Relaxed point defects in Zn3Ga2Se6 (C2)

Each is one defect in a periodic cell, named by the atoms that it adds and removes. Nearby atoms may have rearranged, and its site needn't be the most stable one. Unless it was free, the lattice is the bulk crystal's, which may come from another functional.

One Se vacancy (Ga10Se29Zn15, charge +2), relaxed in r2SCAN:
54
Lattice="-6.2969 8.3474 0.0484 3.7225 8.3474 7.4022 8.8714 2.7825 -7.4989" pbc="T T T"
Ga 6.328 5.501 -6.291
Se 8.254 4.18 -5.774
Zn 3.81 8.293 -5.097
Se 5.738 6.916 -4.352
Se -0.667 9.71 -4.321
Zn 1.426 10.862 -4.194
Zn 1.224 5.715 -3.736
Zn 7.593 8.561 -3.734
Se 9.505 6.951 -3.161
Se 3.09 4.085 -3.128
Se 3.209 9.693 -3.101
Zn 4.549 5.841 -2.568
Zn 5.176 11.092 -2.512
Zn -1.215 8.281 -2.329
Se 6.925 15.238 -1.806
Se 0.627 6.873 -1.698
Se 6.929 9.654 -1.715
Ga 8.797 11.091 -1.304
Ga 2.476 2.677 -1.171
Ga 2.445 8.315 -1.186
Ga 3.077 14.187 -1.027
Se 4.463 7.079 -0.561
Se 10.77 9.839 -0.63
Se 4.558 12.476 -0.563
Se -1.819 4.25 -0.517
Se -1.81 9.811 -0.529
Se 1.799 4.259 0.543
Se 1.753 9.888 0.513
Se 8.092 12.614 0.469
Se 1.811 15.373 0.548
Se -4.48 7.023 0.586
Ga 3.771 5.502 1.197
Ga -2.492 8.259 1.221
Ga 3.792 16.682 1.19
Ga 3.761 11.019 1.257
Se -0.624 12.466 1.627
Se -0.624 6.859 1.724
Se 5.649 9.633 1.684
Se 5.643 15.252 1.675
Zn 7.455 11.123 2.267
Zn 1.158 8.353 2.372
Zn -5.022 11.1 2.436
Zn 1.166 13.856 2.426
Se 3.111 6.984 3.032
Se -3.129 9.722 3.097
Se 3.099 12.496 3.079
Zn 5.003 8.494 3.715
Zn -1.247 11.312 3.676
Se 0.602 9.743 4.33
Se 0.587 15.281 4.344
Zn -3.702 13.965 5.041
Zn 2.541 11.099 5.053
Se 4.335 9.637 5.728
Ga -0.073 13.835 6.223

One Se vacancy (Ga10Se29Zn15), loosely relaxed in r2SCAN:
54
Lattice="-6.2969 8.3474 0.0484 3.7225 8.3474 7.4022 8.8714 2.7825 -7.4989" pbc="T T T"
Ga 6.355 5.478 -6.255
Se 8.212 4.105 -5.634
Zn 3.702 8.387 -5.071
Se 5.689 6.977 -4.387
Se -0.497 9.764 -4.32
Zn 1.252 5.719 -3.742
Zn 7.674 8.483 -3.742
Zn 1.528 11.747 -3.274
Se 3.136 4.084 -3.149
Se 9.494 6.917 -3.15
Se 3.173 9.793 -3.08
Zn 4.633 5.822 -2.572
Zn -1.182 8.35 -2.446
Zn 5.177 11.098 -2.385
Zn 5.096 16.658 -2.429
Se 6.946 15.232 -1.791
Se 0.638 6.905 -1.718
Se 6.975 9.641 -1.745
Ga 2.302 13.471 -1.46
Ga 8.831 11.061 -1.283
Ga 2.51 2.687 -1.199
Ga 2.477 8.349 -1.231
Se 4.474 7.069 -0.565
Se 10.784 9.798 -0.618
Se 4.492 12.593 -0.592
Se -1.81 4.231 -0.507
Se -1.801 9.8 -0.548
Se 1.81 15.222 0.406
Se 1.818 4.255 0.513
Se 1.817 9.882 0.521
Se 8.11 12.583 0.485
Se -4.462 7.03 0.572
Ga 3.783 5.496 1.199
Ga -2.491 8.283 1.24
Ga 3.85 11.082 1.171
Ga 3.728 16.582 1.155
Se -0.619 6.884 1.723
Se 5.681 9.636 1.689
Se -0.628 12.45 1.666
Se 5.66 15.236 1.667
Zn 7.577 11.015 2.294
Zn 1.204 13.896 2.332
Zn 1.198 2.807 2.387
Zn 1.19 8.355 2.358
Se 3.108 6.952 3.055
Se -3.17 9.72 3.111
Se 3.122 12.495 3.071
Zn 5.017 8.473 3.7
Zn -1.275 11.267 3.694
Se 0.617 9.727 4.333
Se 0.62 15.27 4.321
Zn 2.547 11.108 5.033
Se 4.348 9.649 5.72
Ga -0.052 13.837 6.208

One Se vacancy (Ga10Se29Zn15, charge +1, atomic moments summing to 0.5 μB), relaxed in r2SCAN:
54
Lattice="-6.2969 8.3474 0.0484 3.7225 8.3474 7.4022 8.8714 2.7825 -7.4989" pbc="T T T"
Ga 6.341 5.484 -6.297
Se 8.267 4.171 -5.76
Zn 3.807 8.305 -5.086
Se 5.749 6.921 -4.374
Se -0.63 9.684 -4.344
Zn 1.417 10.91 -4.108
Zn 1.237 5.707 -3.756
Zn 7.667 8.527 -3.761
Se 3.123 4.091 -3.133
Se 9.502 6.959 -3.146
Se 3.239 9.719 -3.093
Zn 4.621 5.824 -2.563
Zn 5.189 11.158 -2.426
Zn 5.139 16.699 -2.446
Zn -1.212 8.3 -2.346
Se 6.947 9.655 -1.76
Se 6.941 15.232 -1.801
Se 0.639 6.885 -1.723
Ga 8.821 11.059 -1.309
Ga 2.464 13.772 -1.252
Ga 2.494 2.681 -1.185
Ga 2.468 8.32 -1.206
Se 4.479 7.071 -0.561
Se 10.791 9.82 -0.627
Se 4.508 12.591 -0.578
Se -1.815 4.245 -0.522
Se -1.799 9.819 -0.528
Se 1.816 4.256 0.529
Se 1.793 9.894 0.495
Se 8.107 12.59 0.458
Se 1.801 15.36 0.528
Se -4.468 7.023 0.587
Ga 3.779 16.59 1.13
Ga 3.784 5.5 1.202
Ga -2.494 8.281 1.236
Ga 3.819 11.07 1.179
Se -0.613 12.466 1.638
Se -0.617 6.89 1.703
Se 5.668 9.644 1.67
Se 5.68 15.239 1.671
Zn 1.184 8.369 2.348
Zn 7.493 11.099 2.274
Zn 1.25 2.813 2.424
Zn 1.189 13.894 2.381
Se 3.114 6.976 3.04
Se -3.142 9.741 3.101
Se 3.107 12.493 3.062
Zn 5.017 8.489 3.688
Zn -1.245 11.305 3.677
Se 0.613 9.734 4.324
Se 0.599 15.278 4.341
Zn 2.544 11.104 5.032
Se 4.347 9.646 5.704
Ga -0.067 13.839 6.215

One Se vacancy (Ga10Se29Zn15, charge -2), loosely relaxed in r2SCAN:
54
Lattice="-6.2969 8.3474 0.0484 3.7225 8.3474 7.4022 8.8714 2.7825 -7.4989" pbc="T T T"
Ga 6.429 5.529 -6.243
Se 8.432 4.379 -5.756
Zn 3.793 8.313 -5.037
Se 5.692 6.921 -4.319
Se -0.539 9.772 -4.292
Zn 1.403 11.413 -3.777
Zn 1.354 5.631 -3.708
Zn 7.656 8.448 -3.715
Se 9.546 6.95 -3.207
Se 3.194 9.725 -3.089
Se 3.105 4.04 -2.979
Zn 5.103 11.209 -2.528
Zn 5.003 5.488 -2.358
Zn -1.143 8.281 -2.37
Zn 5.07 16.743 -2.396
Se 6.896 9.739 -1.799
Se 6.918 15.264 -1.773
Se 0.656 6.816 -1.707
Se 0.66 12.491 -1.732
Ga 2.516 13.947 -1.289
Ga 2.533 8.22 -1.194
Ga 8.797 11.085 -1.235
Ga 2.231 2.61 -0.876
Se -1.823 4.245 -0.578
Se -1.824 9.73 -0.578
Se 10.774 9.848 -0.555
Se 4.461 12.618 -0.612
Se 4.292 6.797 -0.415
Se 1.815 9.801 0.529
Se -4.433 7.002 0.61
Se 8.156 12.601 0.565
Se 1.82 15.4 0.555
Ga -2.421 8.27 1.219
Ga 3.786 11.08 1.157
Ga 3.784 16.656 1.233
Ga 3.318 5.184 1.436
Zn 1.749 3.21 1.497
Se 5.69 9.695 1.594
Se -0.692 12.472 1.714
Se 5.662 15.242 1.702
Se -0.585 6.839 1.753
Zn 1.201 8.333 2.424
Zn 7.476 11.119 2.437
Zn 1.134 13.865 2.356
Se -3.21 9.806 2.972
Se 3.111 12.51 3.045
Se 3.112 7.017 3.14
Zn 5.023 8.502 3.58
Zn -1.309 11.289 3.691
Se 0.619 15.297 4.308
Se 0.535 9.734 4.36
Zn 2.524 11.063 4.986
Se 4.234 9.513 5.566
Ga -0.073 13.866 6.192

One Se vacancy (Ga10Se29Zn15, charge -1, atomic moments summing to 0.7 μB), relaxed in r2SCAN:
54
Lattice="-6.2969 8.3474 0.0484 3.7225 8.3474 7.4022 8.8714 2.7825 -7.4989" pbc="T T T"
Ga 6.423 5.53 -6.252
Se 8.423 4.336 -5.792
Zn 3.793 8.311 -5.044
Se 5.707 6.93 -4.334
Se -0.543 9.769 -4.31
Zn 1.406 11.394 -3.785
Zn 1.306 5.654 -3.69
Zn 7.651 8.468 -3.739
Se 9.557 6.946 -3.263
Se 3.188 9.713 -3.091
Se 3.112 4.077 -2.982
Zn 5.098 11.17 -2.493
Zn 5.041 5.504 -2.389
Zn -1.175 8.315 -2.387
Zn 5.083 16.717 -2.399
Se 6.905 9.713 -1.79
Se 6.928 15.255 -1.764
Se 0.625 6.849 -1.692
Se 0.672 12.483 -1.75
Ga 2.537 13.919 -1.314
Ga 2.508 8.242 -1.19
Ga 8.8 11.069 -1.235
Ga 2.335 2.696 -0.936
Se -1.818 4.259 -0.563
Se 10.779 9.831 -0.571
Se 4.478 12.616 -0.613
Se -1.839 9.769 -0.55
Se 4.29 6.801 -0.445
Se 1.814 9.81 0.544
Se 1.823 15.398 0.511
Se -4.446 7.013 0.602
Se 8.159 12.591 0.563
Ga -2.447 8.269 1.233
Ga 3.787 11.087 1.162
Ga 3.788 16.639 1.221
Ga 3.394 5.176 1.32
Se 5.672 9.689 1.629
Zn 1.633 3.154 1.718
Se -0.592 6.854 1.732
Se -0.7 12.444 1.722
Se 5.662 15.233 1.719
Zn 1.116 13.895 2.334
Zn 1.205 8.32 2.418
Zn 7.477 11.105 2.425
Se -3.197 9.783 3.018
Se 3.082 12.517 3.039
Se 3.106 6.953 3.106
Zn 4.992 8.502 3.621
Zn -1.283 11.266 3.726
Se 0.596 15.31 4.306
Se 0.573 9.714 4.366
Zn 2.518 11.093 4.997
Se 4.278 9.596 5.637
Ga -0.069 13.869 6.197
